Relaxed structures from a DFT study of PF3 adsorbed on Rh(111) precovered with 5.1 P per nm²

They can include metastable forms and reference structures, such as a clean host or a free molecule. Learned potentials proposed many of the starting structures, and made any amorphous part.

A slab (P8Rh100), relaxed in rev-vdW-DF2 with the first 50 atoms held:
108
Lattice="13.4753 0 0 -6.7377 11.67 0 0 0 22.5" pbc="T T F"
Rh 0 1.556 6
Rh 2.695 1.556 6
Rh 5.39 1.556 6
Rh 8.085 1.556 6
Rh 10.78 1.556 6
Rh -1.347 3.89 6
Rh 1.348 3.89 6
Rh 4.043 3.89 6
Rh 6.738 3.89 6
Rh 9.433 3.89 6
Rh -2.695 6.224 6
Rh 0 6.224 6
Rh 2.695 6.224 6
Rh 5.39 6.224 6
Rh 8.085 6.224 6
Rh -4.043 8.558 6
Rh -1.347 8.558 6
Rh 1.348 8.558 6
Rh 4.043 8.558 6
Rh 6.738 8.558 6
Rh -5.39 10.892 6
Rh -2.695 10.892 6
Rh 0 10.892 6
Rh 2.695 10.892 6
Rh 5.39 10.892 6
Rh 1.348 0.778 8.2
Rh 4.043 0.778 8.2
Rh 6.738 0.778 8.2
Rh 9.433 0.778 8.2
Rh 12.128 0.778 8.2
Rh 0 3.112 8.2
Rh 2.695 3.112 8.2
Rh 5.39 3.112 8.2
Rh 8.085 3.112 8.2
Rh 10.78 3.112 8.2
Rh -1.347 5.446 8.2
Rh 1.348 5.446 8.2
Rh 4.043 5.446 8.2
Rh 6.738 5.446 8.2
Rh 9.433 5.446 8.2
Rh -2.695 7.78 8.2
Rh 0 7.78 8.2
Rh 2.695 7.78 8.2
Rh 5.39 7.78 8.2
Rh 8.085 7.78 8.2
Rh -4.043 10.114 8.2
Rh -1.347 10.114 8.2
Rh 1.348 10.114 8.2
Rh 4.043 10.114 8.2
Rh 6.738 10.114 8.2
Rh 0 0.003 10.357
Rh 2.692 0.003 10.374
Rh 5.373 0 10.358
Rh 10.786 0.016 10.359
Rh 1.344 2.335 10.376
Rh 4.036 2.333 10.355
Rh 6.735 2.349 10.365
Rh 9.432 2.333 10.359
Rh 12.127 2.332 10.381
Rh -2.694 4.668 10.379
Rh -0.002 4.669 10.357
Rh 2.689 4.671 10.383
Rh 5.383 4.663 10.364
Rh 8.085 4.662 10.364
Rh -4.035 7.003 10.364
Rh -1.361 7 10.365
Rh 1.351 6.991 10.358
Rh 4.035 7.004 10.355
Rh 6.734 7.024 10.358
Rh -2.694 9.334 10.367
Rh -0.001 9.345 10.383
Rh 2.685 9.331 10.377
Rh 5.401 9.334 10.368
Rh 8.086 9.33 10.384
Rh 1.352 11.667 10.38
Rh 6.727 3.904 12.528
Rh 6.732 8.558 12.521
Rh 2.658 1.544 12.609
Rh 5.443 1.528 12.597
Rh 10.8 1.537 12.608
Rh -0.007 1.592 12.614
Rh 8.035 1.559 12.617
Rh -1.38 3.875 12.61
Rh 1.376 3.873 12.609
Rh 4.039 3.926 12.611
Rh 9.426 3.924 12.615
Rh -2.673 6.201 12.602
Rh 2.661 6.22 12.606
Rh 5.427 6.19 12.601
Rh 8.023 6.193 12.586
Rh -0.003 6.296 12.606
Rh -1.325 8.537 12.613
Rh 1.332 8.553 12.625
Rh 4.059 8.595 12.618
Rh -5.37 10.876 12.605
Rh -2.696 10.933 12.59
Rh -0.001 10.917 12.634
Rh 2.707 10.881 12.62
Rh 5.328 10.865 12.605
Rh -4.075 8.569 12.743
P 4.066 2.321 14.188
P 9.419 2.335 14.205
P 0.001 4.692 14.189
P 9.381 6.788 14.243
P 4.069 6.995 14.198
P 6.716 11.655 14.193
P -2.553 9.449 14.252
P 1.353 10.116 14.258

A slab (P8Rh100), relaxed in rev-vdW-DF2 with the first 50 atoms held:
108
Lattice="13.4753 0 0 -6.7377 11.67 0 0 0 22.5" pbc="T T F"
Rh 0 1.556 6
Rh 2.695 1.556 6
Rh 5.39 1.556 6
Rh 8.085 1.556 6
Rh 10.78 1.556 6
Rh -1.347 3.89 6
Rh 1.348 3.89 6
Rh 4.043 3.89 6
Rh 6.738 3.89 6
Rh 9.433 3.89 6
Rh -2.695 6.224 6
Rh 0 6.224 6
Rh 2.695 6.224 6
Rh 5.39 6.224 6
Rh 8.085 6.224 6
Rh -4.043 8.558 6
Rh -1.347 8.558 6
Rh 1.348 8.558 6
Rh 4.043 8.558 6
Rh 6.738 8.558 6
Rh -5.39 10.892 6
Rh -2.695 10.892 6
Rh 0 10.892 6
Rh 2.695 10.892 6
Rh 5.39 10.892 6
Rh 1.348 0.778 8.2
Rh 4.043 0.778 8.2
Rh 6.738 0.778 8.2
Rh 9.433 0.778 8.2
Rh 12.128 0.778 8.2
Rh 0 3.112 8.2
Rh 2.695 3.112 8.2
Rh 5.39 3.112 8.2
Rh 8.085 3.112 8.2
Rh 10.78 3.112 8.2
Rh -1.347 5.446 8.2
Rh 1.348 5.446 8.2
Rh 4.043 5.446 8.2
Rh 6.738 5.446 8.2
Rh 9.433 5.446 8.2
Rh -2.695 7.78 8.2
Rh 0 7.78 8.2
Rh 2.695 7.78 8.2
Rh 5.39 7.78 8.2
Rh 8.085 7.78 8.2
Rh -4.043 10.114 8.2
Rh -1.347 10.114 8.2
Rh 1.348 10.114 8.2
Rh 4.043 10.114 8.2
Rh 6.738 10.114 8.2
Rh 4.03 7.021 10.345
Rh 0.001 0.001 10.382
Rh 2.68 -0.001 10.354
Rh 8.09 0.015 10.359
Rh 10.778 0.003 10.356
Rh 1.342 2.333 10.355
Rh 6.737 2.326 10.364
Rh 9.432 2.332 10.373
Rh 12.126 2.334 10.376
Rh 4.04 2.351 10.359
Rh -0.004 4.671 10.381
Rh 2.69 4.663 10.364
Rh 5.393 4.668 10.378
Rh 8.083 4.671 10.39
Rh 10.778 4.667 10.356
Rh -4.043 7.003 10.354
Rh -1.345 6.99 10.36
Rh 1.341 7.003 10.357
Rh 6.748 6.998 10.374
Rh -5.389 9.336 10.357
Rh -2.698 9.344 10.383
Rh -0.011 9.33 10.377
Rh 2.702 9.331 10.368
Rh 5.386 9.342 10.364
Rh -1.343 11.666 10.38
Rh 4.017 3.888 12.523
Rh 4.056 8.537 12.517
Rh -0.035 1.538 12.609
Rh 2.751 1.52 12.597
Rh 8.107 1.536 12.6
Rh 5.344 1.561 12.614
Rh 10.774 1.586 12.608
Rh -1.313 3.87 12.607
Rh 1.348 3.926 12.612
Rh 9.424 3.864 12.609
Rh -0.028 6.217 12.606
Rh 2.749 6.183 12.596
Rh 5.358 6.234 12.613
Rh 8.091 6.217 12.607
Rh -2.702 6.287 12.601
Rh -4.029 8.521 12.609
Rh -1.364 8.549 12.622
Rh 1.368 8.594 12.618
Rh 6.68 8.556 12.621
Rh -5.385 10.922 12.6
Rh -2.697 10.912 12.628
Rh 0.014 10.874 12.626
Rh 2.638 10.859 12.605
Rh 5.411 10.869 12.607
Rh 6.731 3.903 12.74
P 1.372 2.315 14.186
P -2.678 4.687 14.191
P 1.388 6.989 14.191
P 8.077 9.333 14.199
P 4.025 11.653 14.192
P 6.732 2.17 14.254
P 6.717 5.614 14.28
P -1.357 10.107 14.256

A slab (P8Rh100), relaxed in rev-vdW-DF2 with the first 50 atoms held:
108
Lattice="13.4753 0 0 -6.7377 11.67 0 0 0 22.5" pbc="T T F"
Rh 0 1.556 6
Rh 2.695 1.556 6
Rh 5.39 1.556 6
Rh 8.085 1.556 6
Rh 10.78 1.556 6
Rh -1.347 3.89 6
Rh 1.348 3.89 6
Rh 4.043 3.89 6
Rh 6.738 3.89 6
Rh 9.433 3.89 6
Rh -2.695 6.224 6
Rh 0 6.224 6
Rh 2.695 6.224 6
Rh 5.39 6.224 6
Rh 8.085 6.224 6
Rh -4.043 8.558 6
Rh -1.347 8.558 6
Rh 1.348 8.558 6
Rh 4.043 8.558 6
Rh 6.738 8.558 6
Rh -5.39 10.892 6
Rh -2.695 10.892 6
Rh 0 10.892 6
Rh 2.695 10.892 6
Rh 5.39 10.892 6
Rh 1.348 0.778 8.2
Rh 4.043 0.778 8.2
Rh 6.738 0.778 8.2
Rh 9.433 0.778 8.2
Rh 12.128 0.778 8.2
Rh 0 3.112 8.2
Rh 2.695 3.112 8.2
Rh 5.39 3.112 8.2
Rh 8.085 3.112 8.2
Rh 10.78 3.112 8.2
Rh -1.347 5.446 8.2
Rh 1.348 5.446 8.2
Rh 4.043 5.446 8.2
Rh 6.738 5.446 8.2
Rh 9.433 5.446 8.2
Rh -2.695 7.78 8.2
Rh 0 7.78 8.2
Rh 2.695 7.78 8.2
Rh 5.39 7.78 8.2
Rh 8.085 7.78 8.2
Rh -4.043 10.114 8.2
Rh -1.347 10.114 8.2
Rh 1.348 10.114 8.2
Rh 4.043 10.114 8.2
Rh 6.738 10.114 8.2
Rh 4.029 7.021 10.345
Rh 2.696 0.001 10.351
Rh 8.083 0.009 10.379
Rh 10.774 0.005 10.36
Rh 1.34 2.333 10.356
Rh 4.028 2.349 10.351
Rh 6.736 2.319 10.365
Rh 9.446 2.334 10.361
Rh 12.125 2.337 10.373
Rh -0.003 4.67 10.374
Rh 2.688 4.662 10.369
Rh 5.393 4.669 10.373
Rh 8.085 4.675 10.379
Rh 10.777 4.669 10.357
Rh -4.029 7.002 10.355
Rh -1.351 7.006 10.385
Rh 1.34 7.003 10.355
Rh 6.742 6.987 10.359
Rh -5.389 9.343 10.372
Rh -2.697 9.338 10.36
Rh -0.012 9.327 10.355
Rh 2.703 9.326 10.361
Rh 5.391 9.341 10.384
Rh -6.737 11.669 10.393
Rh -1.343 11.667 10.382
Rh 4.038 3.881 12.531
Rh 4.029 8.527 12.518
Rh 2.747 1.528 12.595
Rh -0.03 1.572 12.613
Rh 5.365 1.583 12.621
Rh 8.068 1.584 12.618
Rh 10.767 1.584 12.597
Rh -1.319 3.876 12.603
Rh 1.35 3.935 12.609
Rh 6.729 3.9 12.636
Rh 9.383 3.853 12.61
Rh -0.03 6.212 12.609
Rh 2.757 6.187 12.598
Rh 5.36 6.249 12.616
Rh 8.072 6.244 12.611
Rh -2.714 6.258 12.604
Rh -4.083 8.517 12.609
Rh -1.315 8.551 12.599
Rh 1.341 8.628 12.602
Rh 6.718 8.555 12.62
Rh -5.392 10.902 12.601
Rh -2.722 10.934 12.615
Rh 0.01 10.892 12.627
Rh 2.672 10.856 12.609
Rh 5.391 10.887 12.743
P 1.382 2.339 14.191
P 10.77 4.656 14.189
P 6.709 5.48 14.249
P 1.381 7.015 14.174
P -2.704 9.324 14.19
P 10.625 0.079 14.255
P 6.71 0.801 14.251
P 6.871 10.045 14.284

A slab (P8Rh100), relaxed in rev-vdW-DF2 with the first 50 atoms held:
108
Lattice="13.4753 0 0 -6.7377 11.67 0 0 0 22.5" pbc="T T F"
Rh 0 1.556 6
Rh 2.695 1.556 6
Rh 5.39 1.556 6
Rh 8.085 1.556 6
Rh 10.78 1.556 6
Rh -1.347 3.89 6
Rh 1.348 3.89 6
Rh 4.043 3.89 6
Rh 6.738 3.89 6
Rh 9.433 3.89 6
Rh -2.695 6.224 6
Rh 0 6.224 6
Rh 2.695 6.224 6
Rh 5.39 6.224 6
Rh 8.085 6.224 6
Rh -4.043 8.558 6
Rh -1.347 8.558 6
Rh 1.348 8.558 6
Rh 4.043 8.558 6
Rh 6.738 8.558 6
Rh -5.39 10.892 6
Rh -2.695 10.892 6
Rh 0 10.892 6
Rh 2.695 10.892 6
Rh 5.39 10.892 6
Rh 1.348 0.778 8.2
Rh 4.043 0.778 8.2
Rh 6.738 0.778 8.2
Rh 9.433 0.778 8.2
Rh 12.128 0.778 8.2
Rh 0 3.112 8.2
Rh 2.695 3.112 8.2
Rh 5.39 3.112 8.2
Rh 8.085 3.112 8.2
Rh 10.78 3.112 8.2
Rh -1.347 5.446 8.2
Rh 1.348 5.446 8.2
Rh 4.043 5.446 8.2
Rh 6.738 5.446 8.2
Rh 9.433 5.446 8.2
Rh -2.695 7.78 8.2
Rh 0 7.78 8.2
Rh 2.695 7.78 8.2
Rh 5.39 7.78 8.2
Rh 8.085 7.78 8.2
Rh -4.043 10.114 8.2
Rh -1.347 10.114 8.2
Rh 1.348 10.114 8.2
Rh 4.043 10.114 8.2
Rh 6.738 10.114 8.2
Rh 2.684 0.001 10.366
Rh 5.389 0.027 10.353
Rh 8.094 0.001 10.365
Rh -1.348 2.345 10.371
Rh 1.348 2.329 10.365
Rh 4.04 2.328 10.39
Rh 6.736 2.326 10.386
Rh 9.43 2.33 10.366
Rh 0 4.665 10.366
Rh 2.7 4.67 10.372
Rh 5.389 4.669 10.357
Rh 8.079 4.669 10.37
Rh 10.775 4.665 10.369
Rh -1.349 7.021 10.363
Rh 1.351 7.003 10.356
Rh 4.043 7.002 10.377
Rh 6.734 7.003 10.378
Rh 9.425 7.003 10.354
Rh -2.7 9.331 10.364
Rh 0.001 9.331 10.363
Rh 2.697 9.336 10.38
Rh 5.388 9.338 10.356
Rh 8.079 9.336 10.38
Rh -6.728 11.669 10.363
Rh 4.029 11.668 10.364
Rh 5.386 1.552 12.528
Rh -1.352 3.915 12.536
Rh -1.352 8.567 12.526
Rh -0.049 1.545 12.611
Rh 10.821 1.545 12.607
Rh 1.343 3.932 12.592
Rh 4.009 3.874 12.608
Rh 6.764 3.871 12.603
Rh 9.428 3.931 12.596
Rh -2.648 6.199 12.602
Rh -0.054 6.2 12.604
Rh 2.72 6.21 12.611
Rh 8.054 6.213 12.611
Rh 5.384 6.26 12.615
Rh 4.01 8.542 12.608
Rh 6.763 8.538 12.609
Rh -4.045 8.591 12.617
Rh 1.338 8.592 12.618
Rh -5.419 10.872 12.603
Rh -2.647 10.858 12.585
Rh -0.057 10.859 12.587
Rh 2.717 10.868 12.602
Rh 5.384 10.952 12.609
Rh 2.709 1.565 12.746
Rh 8.06 1.567 12.75
P 5.393 4.658 14.201
P -4.016 6.986 14.199
P 1.319 6.988 14.199
P 5.389 9.351 14.195
P -3.997 11.457 14.247
P 1.298 11.456 14.246
P 1.182 2.455 14.252
P 9.597 2.451 14.253

A slab (F3P9Rh100), relaxed in rev-vdW-DF2 with the first 50 atoms held:
112
Lattice="13.4753 0 0 -6.7377 11.67 0 0 0 22.5" pbc="T T F"
Rh 0 1.556 6
Rh 2.695 1.556 6
Rh 5.39 1.556 6
Rh 8.085 1.556 6
Rh 10.78 1.556 6
Rh -1.347 3.89 6
Rh 1.348 3.89 6
Rh 4.043 3.89 6
Rh 6.738 3.89 6
Rh 9.433 3.89 6
Rh -2.695 6.224 6
Rh 0 6.224 6
Rh 2.695 6.224 6
Rh 5.39 6.224 6
Rh 8.085 6.224 6
Rh -4.043 8.558 6
Rh -1.347 8.558 6
Rh 1.348 8.558 6
Rh 4.043 8.558 6
Rh 6.738 8.558 6
Rh -5.39 10.892 6
Rh -2.695 10.892 6
Rh 0 10.892 6
Rh 2.695 10.892 6
Rh 5.39 10.892 6
Rh 1.348 0.778 8.2
Rh 4.043 0.778 8.2
Rh 6.738 0.778 8.2
Rh 9.433 0.778 8.2
Rh 12.128 0.778 8.2
Rh 0 3.112 8.2
Rh 2.695 3.112 8.2
Rh 5.39 3.112 8.2
Rh 8.085 3.112 8.2
Rh 10.78 3.112 8.2
Rh -1.347 5.446 8.2
Rh 1.348 5.446 8.2
Rh 4.043 5.446 8.2
Rh 6.738 5.446 8.2
Rh 9.433 5.446 8.2
Rh -2.695 7.78 8.2
Rh 0 7.78 8.2
Rh 2.695 7.78 8.2
Rh 5.39 7.78 8.2
Rh 8.085 7.78 8.2
Rh -4.043 10.114 8.2
Rh -1.347 10.114 8.2
Rh 1.348 10.114 8.2
Rh 4.043 10.114 8.2
Rh 6.738 10.114 8.2
Rh 9.43 7.003 10.347
Rh 2.679 -0.001 10.354
Rh 8.094 0.011 10.362
Rh -1.346 2.333 10.366
Rh 1.342 2.333 10.354
Rh 6.737 2.325 10.361
Rh 9.428 2.333 10.366
Rh 4.04 2.352 10.358
Rh -0.002 4.667 10.371
Rh 2.692 4.669 10.367
Rh 5.393 4.672 10.381
Rh 8.082 4.673 10.385
Rh 10.777 4.668 10.354
Rh -1.349 6.994 10.35
Rh 1.346 7.007 10.352
Rh 4.028 7.026 10.378
Rh 6.741 7.003 10.374
Rh -2.697 9.346 10.379
Rh -0.006 9.33 10.379
Rh 2.714 9.324 10.402
Rh 5.38 9.341 10.394
Rh 8.08 9.335 10.356
Rh -1.342 11.666 10.379
Rh 4.039 11.667 10.352
Rh 6.734 11.668 10.383
Rh 4.015 3.887 12.525
Rh -0.03 1.544 12.611
Rh 2.752 1.523 12.597
Rh 8.104 1.539 12.602
Rh 5.345 1.561 12.613
Rh 10.773 1.609 12.572
Rh -1.317 3.87 12.603
Rh 1.345 3.922 12.614
Rh 9.422 3.868 12.605
Rh -0.056 6.203 12.564
Rh 2.734 6.176 12.597
Rh 5.376 6.214 12.61
Rh 8.093 6.218 12.599
Rh -2.706 6.287 12.598
Rh -4.017 8.519 12.595
Rh -1.365 8.551 12.623
Rh 1.351 8.584 12.616
Rh 6.711 8.563 12.617
Rh -5.382 10.93 12.596
Rh -2.696 10.912 12.63
Rh 0.013 10.875 12.625
Rh 2.635 10.87 12.605
Rh 5.412 10.887 12.61
Rh 6.733 3.896 12.732
Rh 4.065 8.535 12.789
P 10.757 0.074 14.177
P 1.377 2.316 14.193
P -2.683 4.688 14.19
P 1.289 6.935 14.17
P -5.35 9.347 14.191
P 6.729 2.166 14.257
P 6.752 5.583 14.279
P -1.353 10.108 14.258
P 4.171 8.435 14.948
F 4.161 7.047 15.7
F 5.381 9.065 15.743
F 3.022 9.118 15.793

A slab (F3P9Rh100), relaxed in rev-vdW-DF2 with the first 50 atoms held:
112
Lattice="13.4753 0 0 -6.7377 11.67 0 0 0 22.5" pbc="T T F"
Rh 0 1.556 6
Rh 2.695 1.556 6
Rh 5.39 1.556 6
Rh 8.085 1.556 6
Rh 10.78 1.556 6
Rh -1.347 3.89 6
Rh 1.348 3.89 6
Rh 4.043 3.89 6
Rh 6.738 3.89 6
Rh 9.433 3.89 6
Rh -2.695 6.224 6
Rh 0 6.224 6
Rh 2.695 6.224 6
Rh 5.39 6.224 6
Rh 8.085 6.224 6
Rh -4.043 8.558 6
Rh -1.347 8.558 6
Rh 1.348 8.558 6
Rh 4.043 8.558 6
Rh 6.738 8.558 6
Rh -5.39 10.892 6
Rh -2.695 10.892 6
Rh 0 10.892 6
Rh 2.695 10.892 6
Rh 5.39 10.892 6
Rh 1.348 0.778 8.2
Rh 4.043 0.778 8.2
Rh 6.738 0.778 8.2
Rh 9.433 0.778 8.2
Rh 12.128 0.778 8.2
Rh 0 3.112 8.2
Rh 2.695 3.112 8.2
Rh 5.39 3.112 8.2
Rh 8.085 3.112 8.2
Rh 10.78 3.112 8.2
Rh -1.347 5.446 8.2
Rh 1.348 5.446 8.2
Rh 4.043 5.446 8.2
Rh 6.738 5.446 8.2
Rh 9.433 5.446 8.2
Rh -2.695 7.78 8.2
Rh 0 7.78 8.2
Rh 2.695 7.78 8.2
Rh 5.39 7.78 8.2
Rh 8.085 7.78 8.2
Rh -4.043 10.114 8.2
Rh -1.347 10.114 8.2
Rh 1.348 10.114 8.2
Rh 4.043 10.114 8.2
Rh 6.738 10.114 8.2
Rh 2.698 4.67 10.342
Rh -1.344 6.986 10.347
Rh 4.027 7.019 10.345
Rh 2.69 0.008 10.374
Rh 8.089 0.014 10.354
Rh 10.778 0.005 10.354
Rh -1.343 2.332 10.39
Rh 1.353 2.324 10.396
Rh 4.035 2.342 10.374
Rh 6.733 2.326 10.36
Rh 9.433 2.331 10.362
Rh 0.001 4.667 10.391
Rh 5.387 4.665 10.379
Rh 8.079 4.672 10.39
Rh 10.77 4.671 10.351
Rh 1.339 7.002 10.355
Rh 6.747 6.998 10.372
Rh 9.429 7.006 10.355
Rh -5.388 9.341 10.357
Rh -2.701 9.346 10.378
Rh -0.011 9.331 10.369
Rh 2.702 9.33 10.366
Rh 5.388 9.345 10.367
Rh -1.345 11.668 10.381
Rh 6.735 11.659 10.36
Rh 3.989 3.894 12.524
Rh 4.052 8.541 12.518
Rh 8.107 1.539 12.589
Rh -0.004 1.555 12.613
Rh 5.361 1.57 12.609
Rh 10.75 1.575 12.607
Rh 1.35 3.894 12.613
Rh 9.417 3.866 12.595
Rh -0.029 6.244 12.602
Rh 2.737 6.183 12.592
Rh 5.35 6.238 12.613
Rh 8.08 6.224 12.616
Rh -2.707 6.292 12.589
Rh -4.039 8.532 12.606
Rh -1.369 8.543 12.598
Rh 1.368 8.596 12.615
Rh 6.675 8.559 12.615
Rh -5.396 10.95 12.599
Rh -2.684 10.895 12.621
Rh 0.012 10.876 12.62
Rh 2.638 10.859 12.601
Rh 5.412 10.883 12.601
Rh -1.359 3.9 12.702
Rh 6.72 3.914 12.731
Rh 2.738 1.537 12.782
P 6.759 2.189 14.246
P 10.628 4.781 14.236
P 1.388 6.999 14.194
P 8.063 9.35 14.19
P -1.334 10.062 14.245
P 4.018 11.647 14.193
P 0.054 3.087 14.271
P 6.7 5.613 14.284
P 2.949 1.531 14.93
F 4.117 0.796 15.695
F 3.104 2.923 15.664
F 1.777 0.944 15.811

A slab (F3P9Rh100), relaxed in rev-vdW-DF2 with the first 50 atoms held:
112
Lattice="13.4753 0 0 -6.7377 11.67 0 0 0 22.5" pbc="T T F"
Rh 0 1.556 6
Rh 2.695 1.556 6
Rh 5.39 1.556 6
Rh 8.085 1.556 6
Rh 10.78 1.556 6
Rh -1.347 3.89 6
Rh 1.348 3.89 6
Rh 4.043 3.89 6
Rh 6.738 3.89 6
Rh 9.433 3.89 6
Rh -2.695 6.224 6
Rh 0 6.224 6
Rh 2.695 6.224 6
Rh 5.39 6.224 6
Rh 8.085 6.224 6
Rh -4.043 8.558 6
Rh -1.347 8.558 6
Rh 1.348 8.558 6
Rh 4.043 8.558 6
Rh 6.738 8.558 6
Rh -5.39 10.892 6
Rh -2.695 10.892 6
Rh 0 10.892 6
Rh 2.695 10.892 6
Rh 5.39 10.892 6
Rh 1.348 0.778 8.2
Rh 4.043 0.778 8.2
Rh 6.738 0.778 8.2
Rh 9.433 0.778 8.2
Rh 12.128 0.778 8.2
Rh 0 3.112 8.2
Rh 2.695 3.112 8.2
Rh 5.39 3.112 8.2
Rh 8.085 3.112 8.2
Rh 10.78 3.112 8.2
Rh -1.347 5.446 8.2
Rh 1.348 5.446 8.2
Rh 4.043 5.446 8.2
Rh 6.738 5.446 8.2
Rh 9.433 5.446 8.2
Rh -2.695 7.78 8.2
Rh 0 7.78 8.2
Rh 2.695 7.78 8.2
Rh 5.39 7.78 8.2
Rh 8.085 7.78 8.2
Rh -4.043 10.114 8.2
Rh -1.347 10.114 8.2
Rh 1.348 10.114 8.2
Rh 4.043 10.114 8.2
Rh 6.738 10.114 8.2
Rh 4.032 7.027 10.336
Rh 8.084 -0.001 10.369
Rh 10.776 0.003 10.353
Rh -1.348 2.333 10.378
Rh 1.346 2.33 10.357
Rh 4.042 2.344 10.36
Rh 6.736 2.323 10.361
Rh 9.432 2.334 10.369
Rh -2.697 4.67 10.355
Rh -0.007 4.668 10.376
Rh 2.695 4.658 10.356
Rh 5.393 4.665 10.372
Rh 8.085 4.67 10.39
Rh -4.042 7.01 10.358
Rh -1.343 7.007 10.367
Rh 1.335 7 10.36
Rh 6.751 6.994 10.364
Rh -5.386 9.338 10.35
Rh -0.008 9.334 10.36
Rh 2.688 9.331 10.38
Rh 5.381 9.345 10.357
Rh -2.699 9.361 10.407
Rh -6.733 11.668 10.379
Rh -4.04 11.662 10.394
Rh -1.357 11.663 10.402
Rh 4.022 3.886 12.521
Rh 4.054 8.535 12.518
Rh -0.035 1.539 12.605
Rh 2.732 1.545 12.615
Rh 8.117 1.542 12.594
Rh 5.352 1.555 12.614
Rh 10.774 1.584 12.611
Rh -1.32 3.869 12.609
Rh 1.346 3.935 12.603
Rh 9.428 3.866 12.605
Rh -0.029 6.201 12.601
Rh 2.763 6.178 12.573
Rh 5.36 6.228 12.607
Rh 8.088 6.22 12.612
Rh -2.705 6.278 12.607
Rh -4.02 8.527 12.603
Rh -1.387 8.541 12.608
Rh 6.66 8.539 12.576
Rh -5.408 10.908 12.604
Rh 0.01 10.92 12.589
Rh 2.669 10.871 12.608
Rh 5.41 10.869 12.605
Rh 6.732 3.914 12.721
Rh 1.388 8.545 12.694
Rh -2.705 10.923 12.843
P 6.76 2.2 14.241
P 1.332 2.357 14.189
P -2.684 4.682 14.202
P 1.409 6.772 14.232
P 7.997 9.271 14.179
P -0.055 9.397 14.232
P 4.046 11.659 14.205
P 6.712 5.608 14.281
P -2.798 11.063 15
F 2.723 0.062 15.751
F 5.074 0.131 15.812
F -2.783 9.721 15.836

A slab (F3P9Rh100), relaxed in rev-vdW-DF2 with the first 50 atoms held:
112
Lattice="13.4753 0 0 -6.7377 11.67 0 0 0 22.5" pbc="T T F"
Rh 0 1.556 6
Rh 2.695 1.556 6
Rh 5.39 1.556 6
Rh 8.085 1.556 6
Rh 10.78 1.556 6
Rh -1.347 3.89 6
Rh 1.348 3.89 6
Rh 4.043 3.89 6
Rh 6.738 3.89 6
Rh 9.433 3.89 6
Rh -2.695 6.224 6
Rh 0 6.224 6
Rh 2.695 6.224 6
Rh 5.39 6.224 6
Rh 8.085 6.224 6
Rh -4.043 8.558 6
Rh -1.347 8.558 6
Rh 1.348 8.558 6
Rh 4.043 8.558 6
Rh 6.738 8.558 6
Rh -5.39 10.892 6
Rh -2.695 10.892 6
Rh 0 10.892 6
Rh 2.695 10.892 6
Rh 5.39 10.892 6
Rh 1.348 0.778 8.2
Rh 4.043 0.778 8.2
Rh 6.738 0.778 8.2
Rh 9.433 0.778 8.2
Rh 12.128 0.778 8.2
Rh 0 3.112 8.2
Rh 2.695 3.112 8.2
Rh 5.39 3.112 8.2
Rh 8.085 3.112 8.2
Rh 10.78 3.112 8.2
Rh -1.347 5.446 8.2
Rh 1.348 5.446 8.2
Rh 4.043 5.446 8.2
Rh 6.738 5.446 8.2
Rh 9.433 5.446 8.2
Rh -2.695 7.78 8.2
Rh 0 7.78 8.2
Rh 2.695 7.78 8.2
Rh 5.39 7.78 8.2
Rh 8.085 7.78 8.2
Rh -4.043 10.114 8.2
Rh -1.347 10.114 8.2
Rh 1.348 10.114 8.2
Rh 4.043 10.114 8.2
Rh 6.738 10.114 8.2
Rh 2.676 0 10.343
Rh 4.031 7.028 10.344
Rh 5.388 9.333 10.344
Rh 8.092 0.003 10.378
Rh 1.349 2.339 10.353
Rh 6.742 2.324 10.364
Rh 9.422 2.342 10.353
Rh 12.12 2.328 10.389
Rh 4.044 2.351 10.359
Rh -0.005 4.671 10.371
Rh 2.692 4.666 10.364
Rh 5.393 4.669 10.378
Rh 8.084 4.667 10.394
Rh 10.778 4.665 10.353
Rh -1.346 6.99 10.354
Rh 1.343 7.007 10.354
Rh 6.747 7.001 10.375
Rh 9.431 7.002 10.351
Rh -5.39 9.338 10.353
Rh -2.698 9.342 10.376
Rh -0.008 9.331 10.378
Rh 2.696 9.339 10.385
Rh -1.34 11.666 10.375
Rh 4.028 11.668 10.4
Rh 6.733 11.669 10.388
Rh 4.024 3.891 12.529
Rh 4.074 8.558 12.517
Rh 2.757 1.521 12.587
Rh 8.135 1.529 12.6
Rh 5.356 1.562 12.61
Rh 10.772 1.552 12.615
Rh -1.312 3.896 12.602
Rh 1.35 3.93 12.604
Rh 9.434 3.854 12.603
Rh -0.028 6.214 12.597
Rh 2.76 6.188 12.589
Rh 5.362 6.238 12.612
Rh 8.092 6.217 12.611
Rh -2.703 6.286 12.596
Rh -4.028 8.519 12.607
Rh -1.364 8.547 12.618
Rh 1.366 8.569 12.615
Rh 6.684 8.567 12.613
Rh -5.363 10.908 12.594
Rh -2.701 10.917 12.601
Rh -0.007 10.87 12.622
Rh 5.387 10.885 12.611
Rh 0.009 1.562 12.703
Rh 6.735 3.905 12.735
Rh 2.66 10.853 12.782
P 6.748 2.173 14.244
P 1.534 2.408 14.232
P -2.681 4.695 14.191
P 1.387 6.951 14.187
P 8.082 9.328 14.202
P -1.409 10.11 14.244
P 12.069 0.74 14.271
P 6.717 5.61 14.28
P 2.554 10.628 14.925
F 3.678 9.775 15.637
F 1.331 9.982 15.685
F 9.387 0.248 15.832
